Relaxed structures from a DFT study of a stack of SiO2 on relaxed Si0.25Ge0.75(001)

They can include metastable forms and reference structures, such as a clean host or a free molecule. Learned potentials proposed many of the starting structures, and made any amorphous part.

A periodic cell (Ge70H4O72Si66), relaxed in r2SCAN:
212
Lattice="11.2212 0 0 0 11.2212 0 0.0683 0.5976 30.4881" pbc="T T T"
O 10.583 5.561 0.104
O 11.144 0.32 0.351
O 3.579 11.127 0.439
Ge 6.68 1.176 0.501
Ge 1.677 7.425 0.481
O 5.377 9.301 0.459
Si 4.801 4.82 0.71
Si 6.686 6.382 0.721
Si 0.977 1.49 0.811
Si 10.088 10.376 0.823
Si 9.641 4.494 0.89
Si 5.888 8.372 1.714
Si 2.767 0.379 1.818
Ge 5.675 2.938 1.927
Ge 2.912 5.816 1.867
Ge 8.349 0.189 2.03
Ge 0.105 8.647 1.957
Ge 11.056 3.038 2.108
Ge 8.315 5.752 2.32
Ge 4.179 1.605 3.327
Ge 1.462 4.409 3.329
Ge 4.304 7.265 3.282
Ge 7.052 9.822 3.32
Ge 1.586 10.028 3.312
Ge 9.867 7.273 3.417
Ge 9.715 1.597 3.517
Ge 7.018 4.194 3.587
Ge 0.042 0.137 4.745
Si 2.92 8.624 4.742
Ge 5.592 11.308 4.687
Si 2.833 3.008 4.753
Ge 5.573 5.747 4.789
Ge 0.035 5.787 4.774
Si 8.483 8.614 4.822
Si 8.442 2.942 4.987
Ge 1.441 1.597 6.131
Ge 1.478 7.225 6.121
Ge 7.067 7.17 6.141
Ge 7.001 1.489 6.188
Si 4.18 4.365 6.172
Si 9.865 4.383 6.201
Si 4.234 9.974 6.154
Si 9.86 9.981 6.169
Ge 2.85 0.158 7.544
Ge 5.637 8.595 7.539
Ge 0.033 2.985 7.569
Ge 5.592 2.961 7.551
Ge 2.824 5.774 7.562
Ge 8.463 5.766 7.577
Ge 0.033 8.596 7.558
Ge 8.467 11.345 7.579
Ge 4.208 1.579 9.01
Ge 9.845 1.576 8.992
Ge 7.053 4.334 8.982
Ge 1.442 4.362 9.004
Ge 4.227 7.197 8.974
Ge 9.835 7.197 9.004
Ge 1.457 9.974 8.998
Ge 7.056 9.953 8.998
Si 2.847 2.996 10.398
Si 8.472 2.97 10.381
Ge 11.217 5.74 10.403
Ge 5.613 5.752 10.375
Si 2.86 8.585 10.389
Si 8.438 8.588 10.393
Ge 0.027 11.375 10.413
Ge 5.641 11.377 10.403
Si 9.809 9.961 11.74
Ge 1.465 1.611 11.796
Ge 7.086 1.599 11.788
Si 9.822 4.328 11.778
Si 4.215 4.367 11.767
Ge 1.453 7.157 11.756
Ge 7.032 7.181 11.767
Si 4.24 9.962 11.756
Ge 8.424 5.724 13.143
Ge 11.183 8.543 13.087
Ge 11.243 3.008 13.216
Ge 5.658 3.054 13.16
Ge 2.828 5.715 13.203
Ge 5.59 8.571 13.187
Ge 2.908 11.387 13.151
Ge 8.486 11.366 13.183
Ge 1.392 9.958 14.418
Ge 4.342 1.607 14.579
Ge 9.844 1.601 14.635
Ge 9.836 7.088 14.552
Ge 4.142 7.186 14.633
Ge 7.087 9.92 14.578
Ge 1.45 4.341 14.727
Ge 7 4.461 14.682
Si 8.51 8.527 15.931
Si 2.666 8.595 15.915
Si 2.886 2.872 16.047
Si 8.43 3.021 15.985
Ge 0.085 11.347 15.954
Ge 5.76 11.367 15.997
Ge 11.243 5.818 16.135
Ge 5.566 5.921 16.142
Ge 3.773 10.369 17.03
Si 2.043 0.859 17.127
Si 10.312 9.51 17.11
Si 7.219 1.552 17.338
Si 0.839 7.835 17.256
Si 4.269 4.298 17.386
Si 7.061 7.389 17.429
Ge 9.904 4.209 17.489
H 10.924 3.165 17.97
O 8.429 0.902 18.278
O 7.74 6.277 18.395
Si 5.556 2.669 18.545
O 3.305 5.083 18.508
O 6.493 8.552 18.46
H 3.974 10.012 18.499
O 9.894 9.935 18.651
O 1.867 0.803 18.788
O 1.034 7.711 18.906
O 4.372 1.611 18.98
Si 8.887 5.508 19.231
Si 9.014 11.084 19.375
Si 2.934 1.589 19.722
O 0.898 5.226 19.66
O 2.28 3.045 19.85
Si 2.388 4.628 19.766
O 9.951 6.619 19.771
O 6.237 3.176 19.926
Si 0.332 6.713 19.972
Si 6.657 9.164 19.954
O 7.709 10.384 20.041
O 9.975 0.62 20.46
O 8.164 4.837 20.528
O 5.214 9.695 20.498
Si 6.717 4.272 20.993
O 5.588 5.431 21.036
O 7.153 8.009 21
O 3.193 0.999 21.188
O 2.99 5.12 21.172
O 3.968 7.512 21.265
O 0.674 7.167 21.48
Si 4.23 5.979 21.705
Si 4.421 8.991 21.734
Si 10.562 11.469 21.936
O 3.129 9.829 22.201
O 10.052 9.954 22.155
O 0.951 11.455 22.183
O 6.85 3.51 22.398
Si 2.559 11.344 22.377
Si 6.94 7.989 22.61
O 5.537 8.775 22.919
O 9.907 1.244 23.021
Si 0.513 6.912 23.064
O 6.907 6.472 23.155
O 4.236 5.835 23.317
O 11.03 5.492 23.377
O 8.149 8.68 23.381
Si 9.669 9.15 23.491
O 10.759 8.005 23.72
O 3.098 0.646 23.812
O 1.941 7.003 23.798
Si 6.572 3.058 23.917
O 5.187 2.248 24.064
O 7.716 2.005 24.349
Si 9.328 1.961 24.346
O 9.846 3.468 24.346
Si 3.217 6.306 24.487
Si 10.144 5.004 24.639
Si 7.184 5.929 24.662
O 6.583 4.426 24.809
O 8.786 5.859 24.839
O 9.681 10.09 24.767
Si 4.082 1.386 24.87
O 2.8 5.009 25.34
O 3.935 7.389 25.444
O 9.816 1.233 25.71
O 3.181 2.434 25.699
O 6.533 6.998 25.705
O 4.769 11.587 25.942
O 10.988 5.144 26.003
Si 10.234 10.921 25.996
O 0.627 10.794 26.111
Si 3.22 3.877 26.403
Si 5.195 7.597 26.438
O 5.227 9.164 26.867
O 4.662 4.19 27.058
Si 4.519 10.591 27.212
O 9.589 10.299 27.346
O 2.912 10.442 27.372
Si 1.43 11.037 27.503
O 2.192 3.858 27.625
Si 10.74 5.087 27.591
O 1.332 1.388 27.82
O 5.013 6.713 27.784
O 9.235 5.594 27.937
O 10.948 3.569 28.16
Si 5.244 5.161 28.206
O 6.808 4.762 28.324
O 0.589 6.108 28.269
Si 1.185 2.879 28.396
O 5.049 11.174 28.649
Si 10.303 9.758 28.693
O 0.642 10.232 28.669
O 10.341 8.16 28.876
Si 8.077 5.438 29.053
Si 0.184 7.087 29.501
O 4.526 4.961 29.642
H 7.436 2.323 29.745
O 7.539 6.837 29.725
O 9.494 10.401 29.93
O 1.574 2.853 29.957
O 8.674 4.482 30.239
Si 5.105 11.344 30.286
H 2.75 9.045 30.441

A periodic cell (Ge70H4O72Si66), relaxed in HSE06:
212
Lattice="11.2212 0 0 0 11.2212 0 0.0683 0.5976 30.4881" pbc="T T T"
O 10.567 5.574 0.117
O 11.141 0.311 0.371
Ge 6.681 1.17 0.5
Ge 1.673 7.418 0.49
O 5.38 9.294 0.464
O 3.587 11.117 0.455
Si 4.802 4.826 0.728
Si 6.686 6.379 0.743
Si 0.975 1.482 0.806
Si 10.089 10.367 0.833
Si 9.637 4.498 0.902
Si 5.887 8.37 1.722
Si 2.767 0.379 1.819
Ge 5.676 2.933 1.929
Ge 2.911 5.817 1.88
Ge 8.347 0.186 2.033
Ge 0.107 8.642 1.968
Ge 11.061 3.038 2.108
Ge 8.316 5.752 2.339
Ge 4.176 1.607 3.331
Ge 1.464 4.406 3.337
Ge 4.302 7.268 3.288
Ge 7.053 9.818 3.326
Ge 1.588 10.03 3.317
Ge 9.868 7.276 3.43
Ge 9.715 1.597 3.516
Ge 7.014 4.186 3.593
Ge 0.042 0.138 4.745
Si 2.921 8.628 4.747
Ge 5.591 11.306 4.686
Si 2.834 3.008 4.761
Ge 5.573 5.747 4.789
Ge 0.036 5.784 4.78
Si 8.483 8.614 4.831
Si 8.444 2.94 4.992
Ge 1.441 1.596 6.134
Ge 1.479 7.226 6.124
Ge 7.066 7.168 6.144
Ge 7 1.486 6.189
Si 4.18 4.366 6.174
Si 9.865 4.382 6.203
Si 4.235 9.976 6.158
Si 9.861 9.984 6.171
Ge 2.85 0.159 7.545
Ge 5.638 8.595 7.539
Ge 0.034 2.985 7.569
Ge 5.593 2.962 7.55
Ge 2.825 5.775 7.563
Ge 8.464 5.766 7.578
Ge 0.033 8.598 7.559
Ge 8.468 11.346 7.581
Ge 4.208 1.582 9.011
Ge 9.845 1.578 8.993
Ge 7.054 4.334 8.983
Ge 1.443 4.362 9.005
Ge 4.227 7.199 8.976
Ge 9.835 7.2 9.004
Ge 1.458 9.975 9
Ge 7.057 9.952 8.999
Si 2.848 2.998 10.4
Si 8.473 2.972 10.381
Ge 11.218 5.742 10.402
Ge 5.614 5.755 10.374
Si 2.861 8.588 10.39
Si 8.438 8.589 10.394
Ge 0.028 11.378 10.413
Ge 5.642 11.378 10.401
Si 9.81 9.963 11.736
Ge 1.466 1.613 11.798
Ge 7.086 1.601 11.785
Si 9.822 4.331 11.774
Si 4.216 4.37 11.764
Ge 1.455 7.159 11.755
Ge 7.031 7.183 11.768
Si 4.241 9.964 11.753
Ge 8.425 5.725 13.141
Ge 11.183 8.546 13.083
Ge 2.912 11.387 13.149
Ge 11.243 3.013 13.213
Ge 5.66 3.057 13.154
Ge 2.83 5.718 13.2
Ge 5.588 8.574 13.187
Ge 8.488 11.367 13.178
Ge 1.394 9.959 14.415
Ge 9.836 7.093 14.548
Ge 4.344 1.61 14.574
Ge 9.842 1.603 14.63
Ge 4.139 7.191 14.636
Ge 7.089 9.923 14.574
Ge 1.449 4.348 14.723
Ge 7.001 4.461 14.678
Si 8.512 8.531 15.927
Si 2.659 8.599 15.918
Ge 0.09 11.352 15.941
Si 2.888 2.876 16.034
Si 8.431 3.021 15.983
Ge 5.762 11.372 15.991
Ge 11.24 5.822 16.128
Ge 5.571 5.921 16.136
Ge 3.772 10.378 17.022
Si 2.047 0.869 17.113
Si 10.314 9.521 17.099
Si 7.217 1.558 17.338
Si 0.829 7.839 17.255
Si 4.269 4.296 17.372
Si 7.069 7.387 17.424
Ge 9.914 4.205 17.48
H 10.934 3.159 17.958
O 8.414 0.915 18.293
O 7.762 6.275 18.374
Si 5.546 2.67 18.534
O 3.307 5.078 18.491
O 6.498 8.54 18.458
H 3.974 10.022 18.492
O 9.894 9.958 18.633
O 1.861 0.825 18.771
O 1.012 7.708 18.904
O 4.363 1.61 18.955
Si 8.89 5.495 19.222
Si 9.011 11.09 19.373
O 0.907 5.225 19.646
Si 2.933 1.595 19.708
Si 2.397 4.633 19.754
O 9.95 6.593 19.784
O 2.293 3.053 19.852
O 6.204 3.18 19.921
Si 6.66 9.159 19.948
Si 0.329 6.702 19.972
O 7.714 10.374 20.032
O 9.97 0.616 20.465
O 8.151 4.815 20.501
O 5.216 9.694 20.481
Si 6.708 4.262 20.985
O 7.148 8.014 21
O 5.592 5.428 21.055
O 3.195 1.003 21.17
O 2.999 5.138 21.151
O 3.985 7.521 21.276
O 0.672 7.147 21.481
Si 4.232 5.986 21.708
Si 4.43 9.005 21.727
Si 10.572 11.477 21.937
O 3.139 9.843 22.19
O 10.076 9.965 22.171
O 0.961 11.471 22.173
O 6.856 3.495 22.384
Si 2.567 11.356 22.366
Si 6.939 8.008 22.608
O 5.547 8.808 22.911
O 9.921 1.251 23.023
Si 0.507 6.904 23.065
O 6.896 6.498 23.163
O 4.215 5.835 23.315
O 11.024 5.488 23.385
O 8.153 8.698 23.365
Si 9.673 9.152 23.492
O 10.75 7.997 23.71
O 3.105 0.657 23.8
O 1.928 6.999 23.809
Si 6.58 3.054 23.904
O 5.213 2.219 24.055
O 7.738 2.025 24.347
Si 9.346 1.961 24.351
O 9.887 3.456 24.374
Si 3.208 6.308 24.492
Si 10.142 5.001 24.648
Si 7.172 5.928 24.657
O 6.563 4.427 24.783
O 8.77 5.832 24.828
O 9.677 10.067 24.784
Si 4.093 1.383 24.862
O 2.804 5.016 25.353
O 3.935 7.389 25.441
O 9.814 1.214 25.709
O 3.21 2.448 25.683
O 6.527 6.989 25.709
O 4.758 11.581 25.944
O 10.969 5.173 26.015
Si 10.229 10.906 26.003
O 0.62 10.775 26.115
Si 3.227 3.879 26.407
Si 5.192 7.595 26.438
O 5.223 9.161 26.863
O 4.657 4.196 27.081
Si 4.513 10.585 27.213
O 9.586 10.299 27.358
O 2.907 10.436 27.373
Si 1.426 11.027 27.5
O 2.189 3.839 27.616
Si 10.73 5.084 27.6
O 1.327 1.379 27.802
O 5.012 6.717 27.784
O 9.228 5.585 27.959
O 10.944 3.559 28.141
Si 5.24 5.171 28.222
O 6.8 4.765 28.347
O 0.58 6.091 28.29
Si 1.176 2.866 28.382
Si 10.305 9.754 28.698
O 0.641 10.232 28.671
O 5.041 11.162 28.653
O 10.35 8.158 28.87
Si 8.071 5.436 29.074
Si 0.177 7.082 29.509
H 7.436 2.32 29.743
O 4.523 4.987 29.658
O 7.534 6.831 29.748
O 1.556 2.833 29.942
O 9.503 10.388 29.94
O 8.67 4.481 30.258
Si 5.105 11.333 30.289
H 2.746 9.034 30.441
